Relaxed structures: R-3m KLaO2(10-14) on Fd-3m Si(110)

3 cells of KLaO2(10-14) on 4 of Si(110), with [20-2-1] along [1-10]; the film is strained by +2.4% and −2.2% in the plane and +0.0% along its normal. The learned potential PET-MAD placed the film on the substrate, for up to three pairs of terminations. DFT then relaxed up to 6 Å on each side of the interface, with the rest of the substrate held and the rest of the film rigid, and the same atoms of each slab alone.

The interface (8 H, 21 K, 21 La, 42 O and 96 Si atoms), relaxed in r2SCAN+rVV10:
188
Lattice="7.6806 0 0 0 10.862 0 0 0 56" pbc="T T F"
H 0.008 2.223 7.384
H 3.848 2.223 7.384
H 1.932 4.58 7.384
H 5.772 4.58 7.384
H 0.008 7.654 7.384
H 3.848 7.654 7.384
H 1.932 10.011 7.384
H 5.772 10.011 7.384
Si 1.927 0.02 8.599
Si 5.768 0.02 8.599
Si 0.008 1.355 8.6
Si 3.849 1.355 8.6
Si 1.927 5.451 8.599
Si 5.768 5.451 8.599
Si 0.008 6.786 8.6
Si 3.849 6.786 8.6
Si 0.006 2.723 10.5
Si 3.846 2.723 10.5
Si 1.927 4.077 10.498
Si 5.767 4.077 10.498
Si 0.006 8.154 10.5
Si 3.846 8.154 10.5
Si 1.927 9.508 10.498
Si 5.767 9.508 10.498
Si 1.922 0.004 12.414
Si 5.763 0.004 12.414
Si 0.004 1.359 12.412
Si 3.844 1.359 12.412
Si 1.922 5.435 12.414
Si 5.763 5.435 12.414
Si 0.004 6.79 12.412
Si 3.844 6.79 12.412
Si 0 2.716 14.327
Si 3.84 2.716 14.327
Si 1.92 4.073 14.327
Si 5.76 4.073 14.327
Si 0 8.146 14.327
Si 3.84 8.146 14.327
Si 1.92 9.504 14.327
Si 5.76 9.504 14.327
Si 1.92 0 16.247
Si 5.76 0 16.247
Si 0 1.358 16.247
Si 3.84 1.358 16.247
Si 1.92 5.431 16.247
Si 5.76 5.431 16.247
Si 0 6.789 16.247
Si 3.84 6.789 16.247
Si 0 2.716 18.167
Si 3.84 2.716 18.167
Si 1.92 4.073 18.167
Si 5.76 4.073 18.167
Si 0 8.146 18.167
Si 3.84 8.146 18.167
Si 1.92 9.504 18.167
Si 5.76 9.504 18.167
Si 1.92 0 20.087
Si 5.76 0 20.087
Si 0 1.358 20.087
Si 3.84 1.358 20.087
Si 1.92 5.431 20.087
Si 5.76 5.431 20.087
Si 0 6.789 20.087
Si 3.84 6.789 20.087
Si 0 2.716 22.008
Si 3.84 2.716 22.008
Si 1.92 4.073 22.008
Si 5.76 4.073 22.008
Si 0 8.146 22.008
Si 3.84 8.146 22.008
Si 1.92 9.504 22.008
Si 5.76 9.504 22.008
Si 1.92 0 23.928
Si 5.76 0 23.928
Si 0 1.358 23.928
Si 3.84 1.358 23.928
Si 1.92 5.431 23.928
Si 5.76 5.431 23.928
Si 0 6.789 23.928
Si 3.84 6.789 23.928
Si 3.846 8.172 25.805
Si 7.669 8.158 25.813
Si 1.916 9.498 25.849
Si 0.005 2.704 25.882
Si 3.844 2.696 25.873
Si 1.923 4.073 25.859
Si 5.761 4.087 25.879
Si 5.766 9.532 25.909
Si 0.016 6.833 27.75
Si 3.778 6.832 27.72
Si 0.036 1.28 27.81
Si 3.853 1.356 27.818
Si 1.895 5.423 27.789
Si 5.731 5.531 27.802
Si 1.949 10.742 27.841
Si 5.758 10.827 27.928
Si 0.152 3.06 29.282
Si 5.655 3.781 29.325
Si 0.132 8.597 29.277
Si 3.719 8.456 29.364
Si 3.718 2.575 29.809
Si 2.046 4.264 29.819
Si 5.749 9.41 30.006
Si 1.964 9.807 30.068
O 5.681 9.948 31.542
K 0.109 0.847 32.376
La 3.911 0.732 32.647
K 0.341 7.694 32.584
K 0.155 4.263 32.737
La 4.112 4.222 32.78
O 5.611 6.059 32.816
La 4.057 7.771 32.789
O 5.53 2.362 32.914
O 2.378 2.42 33.041
O 2.521 9.586 33.044
O 2.516 6.138 33.064
O 3.828 0.59 35.087
O 3.924 7.879 35.143
O 3.818 4.23 35.171
La 2.181 2.412 35.397
K 6.009 2.388 35.438
La 2.22 6.042 35.43
K 6.058 6.014 35.438
La 2.191 9.669 35.367
K 6.058 9.697 35.476
O 0.556 0.588 35.614
O 0.603 4.252 35.608
O 0.568 7.851 35.588
O 1.969 2.412 37.865
O 1.969 6.033 37.865
O 1.969 9.654 37.865
La 0.345 0.605 38.054
K 4.182 0.609 38.056
La 0.345 4.226 38.054
K 4.182 4.23 38.056
La 0.345 7.847 38.054
K 4.182 7.851 38.056
O 6.395 2.419 38.242
O 6.395 6.04 38.242
O 6.395 9.661 38.242
O 0.098 0.602 40.502
O 0.098 4.223 40.502
O 0.098 7.843 40.502
K 2.311 2.42 40.692
La 6.155 2.416 40.691
K 2.311 6.04 40.692
La 6.155 6.036 40.691
K 2.311 9.661 40.692
La 6.155 9.657 40.691
O 4.524 0.609 40.878
O 4.524 4.229 40.878
O 4.524 7.85 40.878
O 5.908 2.412 43.138
O 5.908 6.033 43.138
O 5.908 9.654 43.138
K 0.441 0.609 43.329
La 4.284 0.605 43.327
K 0.441 4.23 43.329
La 4.284 4.226 43.327
La 4.284 7.847 43.327
K 0.441 7.851 43.329
O 2.653 2.419 43.515
O 2.653 6.04 43.515
O 2.653 9.661 43.515
O 4.063 0.607 45.761
O 4.063 4.228 45.761
O 4.063 7.848 45.761
K 6.255 2.418 45.933
K 6.255 6.039 45.933
K 6.255 9.66 45.933
La 2.45 2.418 45.987
La 2.45 6.038 45.987
La 2.45 9.659 45.987
O 0.798 0.608 46.178
O 0.798 4.229 46.178
O 0.798 7.85 46.178
O 2.191 2.413 48.347
O 2.191 6.034 48.347
O 2.191 9.654 48.347
La 0.502 0.609 48.527
La 0.502 4.23 48.527
La 0.502 7.851 48.527
O 6.694 2.411 48.586
O 6.694 6.032 48.586
O 6.694 9.652 48.586
K 4.458 0.608 48.673
K 4.458 4.228 48.673
K 4.458 7.849 48.673

The strained slab of R-3m KLaO2(10-14) alone (21 K, 21 La and 42 O atoms), relaxed in r2SCAN+rVV10:
84
Lattice="7.6806 0 0 0 10.862 0 0 0 30.24" pbc="T T F"
K 0.206 0.523 7.169
O 5.651 2.334 7.228
K 0.203 4.143 7.172
O 5.651 5.954 7.228
K 0.204 7.763 7.171
O 5.651 9.574 7.229
La 4.152 0.523 7.297
La 4.151 4.144 7.296
La 4.151 7.764 7.296
O 2.481 2.332 7.447
O 2.481 5.953 7.447
O 2.482 9.574 7.447
O 3.867 0.522 9.628
O 3.867 4.143 9.627
O 3.867 7.764 9.627
La 2.204 2.333 9.832
La 2.204 5.953 9.832
La 2.204 9.574 9.831
K 6.07 2.334 9.894
K 6.071 5.955 9.894
K 6.07 9.575 9.894
O 0.599 0.522 10.036
O 0.599 4.143 10.036
O 0.599 7.763 10.036
O 1.996 2.328 12.305
O 1.996 5.949 12.305
O 1.996 9.569 12.305
La 0.372 0.521 12.495
K 4.209 0.525 12.496
La 0.372 4.142 12.495
K 4.209 4.146 12.496
La 0.372 7.762 12.495
K 4.209 7.766 12.496
O 6.422 2.335 12.682
O 6.422 5.955 12.682
O 6.422 9.576 12.682
O 0.125 0.518 14.942
O 0.125 4.138 14.942
O 0.125 7.759 14.942
K 2.338 2.336 15.133
La 6.181 2.331 15.131
K 2.338 5.956 15.133
La 6.181 5.952 15.131
K 2.338 9.577 15.133
La 6.181 9.573 15.131
O 4.551 0.524 15.319
O 4.551 4.145 15.319
O 4.551 7.766 15.319
O 5.935 2.328 17.578
O 5.935 5.949 17.578
O 5.935 9.569 17.578
K 0.467 0.525 17.769
La 4.311 0.521 17.767
K 0.467 4.146 17.769
La 4.311 4.142 17.767
K 0.467 7.766 17.769
La 4.311 7.762 17.767
O 2.68 2.335 17.955
O 2.68 5.955 17.955
O 2.68 9.576 17.955
O 4.09 0.523 20.201
O 4.09 4.143 20.201
O 4.09 7.764 20.201
La 2.477 2.333 20.427
K 6.282 2.334 20.373
La 2.477 5.954 20.427
K 6.282 5.955 20.373
La 2.477 9.575 20.427
K 6.282 9.575 20.373
O 0.825 0.524 20.618
O 0.825 4.145 20.618
O 0.825 7.765 20.618
O 2.217 2.329 22.787
O 2.217 5.949 22.787
O 2.217 9.57 22.787
La 0.529 0.525 22.967
O 6.721 2.327 23.027
La 0.529 4.146 22.967
O 6.721 5.947 23.027
La 0.529 7.766 22.967
O 6.721 9.568 23.027
K 4.485 0.523 23.113
K 4.485 4.144 23.113
K 4.485 7.765 23.113
